Relaxed structures: GaAs0.75Sb0.25/In0.1875Ga0.8125As on In0.375Al0.625As(001)

Each layer is strained to the substrate's lattice, and an alloy is one quasirandom cell.

A superlattice of the two layers (As42Ga44In4Sb6), relaxed in r2SCAN:
96
Lattice="8.235 0 0 0 8.235 0 0 0 34.0894" pbc="T T T"
Ga 0.073 4.092 0.608
Ga 4.12 0.001 0.718
Ga 8.231 0.027 0.683
Ga 4.037 4.118 0.685
As 2.039 0.018 2.071
As 6.197 0.025 2.122
As 2.027 4.098 2.08
Sb 6.202 4.108 2.138
Ga 1.979 6.181 3.414
Ga 2.049 2.051 3.498
Ga 6.184 1.973 3.644
Ga 6.288 6.28 3.57
As 0.054 2.039 4.966
As 4.063 2.038 4.959
As 0.072 6.196 4.962
Sb 4.078 6.189 4.956
Ga 0.096 4.113 6.348
Ga 0.113 0.003 6.368
Ga 4.002 0.089 6.439
Ga 4.019 4.022 6.416
As 2.04 0.014 7.874
Sb 6.19 0.015 7.87
As 2.043 4.1 7.871
Sb 6.188 4.1 7.875
Ga 2.042 2.04 9.275
Ga 2.057 6.192 9.257
Ga 6.175 6.178 9.436
Ga 6.191 2.055 9.463
As 0.056 2.043 10.739
As 4.064 2.036 10.734
As 0.051 6.192 10.738
As 4.063 6.199 10.732
Ga 0.113 4.104 12.073
Ga 4.001 4.119 12.065
Ga 0.034 0.016 12.152
Ga 4.087 -0.001 12.177
As 6.198 0.021 13.54
Sb 6.172 4.109 13.503
As 2.042 0.011 13.588
As 2.059 4.101 13.55
Ga 1.995 6.16 14.917
Ga 6.168 1.994 15.034
Ga 2.066 2.068 14.99
Ga 6.267 6.257 14.961
As 4.108 2.038 16.43
As 0.01 2.13 16.371
As 0.022 6.104 16.375
Sb 4.118 6.195 16.432
Ga 8.232 4.108 17.84
In 0.023 0.005 17.889
Ga 4.099 0.091 17.925
Ga 4.124 4.025 17.879
As 6.08 0.021 19.349
As 2.07 4.097 19.258
As 6.169 4.095 19.264
As 2.159 0.021 19.388
Ga 2.092 2.086 20.715
Ga 6.143 2.074 20.706
Ga 2.114 6.151 20.675
Ga 6.12 6.16 20.664
As 8.232 6.172 21.942
As 8.233 2.063 21.994
As 4.12 6.159 22.144
As 4.119 2.076 22.154
Ga 4.119 4.119 23.548
In -0.001 8.221 23.547
Ga 4.117 8.233 23.549
In 8.232 4.131 23.555
As 2.168 4.121 25.02
As 6.065 4.121 25.02
As 2.154 8.23 25.04
As 6.08 8.231 25.04
Ga 2.114 2.073 26.4
Ga 6.119 2.074 26.397
Ga 2.116 6.161 26.405
Ga 6.117 6.16 26.402
As 8.232 2.151 27.691
As 8.232 6.084 27.692
As 4.119 2.059 27.855
As 4.119 6.175 27.856
In 8.221 0 29.173
Ga 0 4.118 29.173
Ga 4.116 4.12 29.234
Ga 4.122 8.232 29.23
As 2.048 4.121 30.602
As 6.185 4.121 30.599
As 2.137 8.231 30.647
As 6.091 8.232 30.684
Ga 2.077 2.055 31.986
Ga 6.155 2.078 32.01
Ga 2.067 6.181 32.004
Ga 6.164 6.158 32.025
As 0.01 2.043 33.336
As 4.105 2.067 33.407
As 0.009 6.192 33.383
As 4.104 6.171 33.411
